Relaxed surfaces of Mg2Cd3TeS4 (I-4m2)

Miller indices refer to the conventional cell with roughly a = 4.2 Å, c = 29.7 Å. A slab's termination, or an adsorbate's site, needn't be the most stable one. Unless it was free, the lattice is the bulk crystal's, which may come from another functional.

A (1 1 10) slab (15 Cd, 10 Mg, 20 S and 5 Te atoms), relaxed in r2SCAN+rVV10 with the first 10 atoms held:
50
Lattice="5.9551 0 0 0 20.7494 0 0 0 23.1959" pbc="T T F"
S 4.466 9.631 11.339
Cd 0 11.706 11.338
Mg 0 7.675 11.461
S 4.466 1.593 11.608
Cd 0 3.658 11.598
S 4.466 5.723 11.587
Te 4.466 14.033 11.598
Mg 0 20.39 11.735
Cd 0 16.36 11.858
S 4.466 18.435 11.857
Te 4.24 18.519 6.991
S 4.398 13.885 7.179
S 4.456 5.738 7.379
S 4.335 9.915 7.381
S 4.386 1.819 7.635
Cd 5.32 16.105 7.699
Mg 5.573 11.9 7.757
Cd 5.556 7.864 7.905
Mg 5.638 3.783 8
Cd 5.737 20.547 8.061
Cd 2.926 13.899 9.229
S 1.488 11.786 9.276
Cd 3.019 5.766 9.444
Mg 2.947 9.802 9.361
S 1.507 7.822 9.527
Te 1.484 16.276 9.484
Mg 2.999 1.733 9.61
S 1.521 3.7 9.552
Cd 3.174 18.529 9.604
S 1.537 20.51 9.814
S 1.537 7.556 13.382
S 1.521 3.616 13.644
Mg 2.999 5.584 13.585
Cd 3.174 9.537 13.592
Te 1.484 11.79 13.712
S 1.507 20.244 13.669
Cd 3.019 1.551 13.752
Mg 2.947 18.264 13.835
S 1.488 16.28 13.92
Cd 2.926 14.167 13.967
Cd 5.737 7.518 15.135
Mg 5.638 3.534 15.196
Cd 5.556 20.202 15.291
Mg 5.573 16.166 15.439
Cd 5.32 11.961 15.497
S 4.386 5.497 15.561
S 4.456 1.578 15.817
S 4.335 18.151 15.815
S 4.398 14.181 16.017
Te 4.24 9.547 16.205

A (100) slab (15 Cd, 10 Mg, 20 S and 5 Te atoms), relaxed in r2SCAN+rVV10:
50
Lattice="4.2109 0 0 0 28.9062 0 0 0 22.8018" pbc="T T F"
Te 2.105 7.33 6.655
S 2.105 13.023 7.105
S 2.105 18.257 7.138
S 2.105 1.479 7.223
S 2.105 25.019 7.177
Cd 0 23.798 7.529
Mg 0 12.018 7.586
Mg 0 17.25 7.599
Cd 0 0.312 7.724
Cd 0 5.933 7.692
Cd 2.105 8.845 9
Te 0 21.551 9.136
Cd 2.105 19.714 9.191
Mg 2.105 2.77 9.269
S 0 4.058 9.316
S 0 10.283 9.256
Cd 2.105 14.246 9.317
S 0 15.672 9.414
Mg 2.105 26.097 9.354
S 0 27.379 9.41
Cd 0 0.043 11.401
S 2.105 1.505 11.401
Cd 0 5.505 11.401
Te 2.105 7.312 11.401
Mg 0 11.478 11.401
S 2.105 12.763 11.401
Mg 0 17.081 11.401
S 2.105 18.386 11.401
Cd 0 23.212 11.401
S 2.105 24.707 11.401
S 0 15.672 13.388
Mg 2.105 26.097 13.447
S 0 27.379 13.392
Mg 2.105 2.77 13.533
S 0 4.058 13.486
S 0 10.283 13.545
Cd 2.105 14.246 13.485
Cd 2.105 19.714 13.61
Te 0 21.551 13.666
Cd 2.105 8.845 13.802
Cd 0 0.312 15.078
Cd 0 5.933 15.11
Mg 0 12.018 15.215
Mg 0 17.25 15.202
Cd 0 23.798 15.273
S 2.105 1.479 15.579
S 2.105 25.019 15.625
S 2.105 13.023 15.696
S 2.105 18.257 15.664
Te 2.105 7.33 16.147

A (101) slab (9 Cd, 6 Mg, 12 S and 3 Te atoms), relaxed in r2SCAN+rVV10 with the first 10 atoms held:
30
Lattice="4.2109 0 0 -2.1054 14.6057 0 0 0 26.1514" pbc="T T F"
Cd 2.105 8.029 11.357
S 0 9.459 11.565
Cd 2.105 13.392 12.138
S 2.105 0.202 12.344
Cd 0 4.148 12.919
Te 2.105 5.937 13.18
Mg 0 10.416 13.832
S 2.105 11.672 14.015
Mg 2.105 1.154 14.611
S 0 2.415 14.794
S 0 10.386 7.336
Cd 2.105 9.197 7.53
S 2.105 0.912 8.139
Cd 2.105 14.3 8.456
Te 2.105 6.676 8.71
Cd 0 5.136 9.513
Mg 0 11.053 9.706
S 2.105 12.25 9.868
Mg 2.105 1.723 10.43
S 0 2.992 10.627
S 0 8.703 15.559
Cd 2.105 7.214 15.789
Cd 2.105 12.709 16.407
S 0 14.111 16.392
Cd 0 3.711 17.162
Mg 0 10.043 17.566
Te 2.105 5.412 17.811
S 2.105 10.966 18.203
Mg 2.105 0.969 18.331
S 0 1.837 18.904
